Relaxed crystal structures

Re3CN (R3m), relaxed in r2SCAN:
{"group": "R3m", "cell": {"a": 2.845, "c": 23.251}, "sites": [["Re", "3a", 0, 0, 0], ["Re", "3a", 0, 0, 0.1244], ["Re", "3a", 0, 0, 0.8814], ["C", "3a", 0, 0, 0.2759], ["N", "3a", 0, 0, 0.734]]}

WRe2CN (R3m), relaxed in r2SCAN:
{"group": "R3m", "cell": {"a": 2.853, "c": 23.369}, "sites": [["W", "3a", 0, 0, 0], ["Re", "3a", 0, 0, 0.1232], ["Re", "3a", 0, 0, 0.8798], ["C", "3a", 0, 0, 0.272], ["N", "3a", 0, 0, 0.7302]]}

BC3N (R3m), relaxed in r2SCAN:
{"group": "R3m", "cell": {"a": 2.533, "c": 31.128}, "sites": [["N", "3a", 0, 0, 0], ["C", "3a", 0, 0, 0.0484], ["C", "3a", 0, 0, 0.398], ["C", "3a", 0, 0, 0.4477], ["C", "3a", 0, 0, 0.7975], ["C", "3a", 0, 0, 0.8472], ["C", "3a", 0, 0, 0.1969], ["B", "3a", 0, 0, 0.2488], ["N", "3a", 0, 0, 0.6002], ["B", "3a", 0, 0, 0.6488]]}

Ta3CN (R3m), relaxed in r2SCAN:
{"group": "R3m", "cell": {"a": 3.093, "c": 22.659}, "sites": [["Ta", "3a", 0, 0, 0], ["Ta", "3a", 0, 0, 0.7765], ["Ta", "3a", 0, 0, 0.2175], ["C", "3a", 0, 0, 0.3891], ["N", "3a", 0, 0, 0.6075]]}

Re3IrN (P-6m2), relaxed in r2SCAN:
{"group": "P-6m2", "cell": {"a": 2.788, "c": 18.72}, "sites": [["Re", "1e", "2/3", "1/3", 0], ["Re", "2h", "1/3", "2/3", 0.1155], ["N", "2i", "2/3", "1/3", 0.1922], ["Re", "2h", "1/3", "2/3", 0.2678], ["Ir", "2i", "2/3", "1/3", 0.384], ["Re", "1d", "1/3", "2/3", 0.5]]}

Re3OsN (P-6m2), relaxed in r2SCAN:
{"group": "P-6m2", "cell": {"a": 2.794, "c": 37.213}, "sites": [["Re", "1e", "2/3", "1/3", 0], ["Re", "2h", "1/3", "2/3", 0.058], ["N", "2i", "2/3", "1/3", 0.0963], ["Re", "2h", "1/3", "2/3", 0.1345], ["Re", "2i", "2/3", "1/3", 0.1926], ["Re", "2h", "1/3", "2/3", 0.2506], ["N", "2i", "2/3", "1/3", 0.2889], ["Re", "2h", "1/3", "2/3", 0.3271], ["Os", "2i", "2/3", "1/3", 0.3835], ["Os", "2h", "1/3", "2/3", 0.4425], ["Re", "1f", "2/3", "1/3", 0.5]]}

Re3OsN (Pmma), relaxed in r2SCAN:
{"group": "Pmma", "cell": {"a": 18.584, "b": 2.795, "c": 4.848}, "sites": [["Os", "4i", 0.0606, 0, 0.6685], ["Re", "4j", 0.0606, 0.5, 0.1666], ["Re", "4i", 0.1737, 0, 0.3334], ["Re", "4j", 0.1734, 0.5, 0.8336], ["N", "2e", 0.25, 0, 0.6683], ["N", "2f", 0.25, 0.5, 0.1665]]}

Re3OsN (Pmm2), relaxed in r2SCAN:
{"group": "Pmm2", "cell": {"a": 2.792, "b": 18.604, "c": 4.843}, "sites": [["Os", "1a", 0, 0, 0.6667], ["Re", "1c", 0.5, 0, 0.1602], ["Re", "2g", 0, 0.1153, 0.3313], ["Re", "2h", 0.5, 0.1162, 0.8288], ["N", "2g", 0, 0.1919, 0.6641], ["N", "2h", 0.5, 0.1916, 0.1637], ["Re", "2g", 0, 0.2682, 0.3296], ["Re", "2h", 0.5, 0.269, 0.8312], ["Os", "2g", 0, 0.3818, 0.6661], ["Re", "2h", 0.5, 0.3834, 0.1612], ["Os", "1b", 0, 0.5, 0.3293], ["Re", "1d", 0.5, 0.5, 0.8301]]}
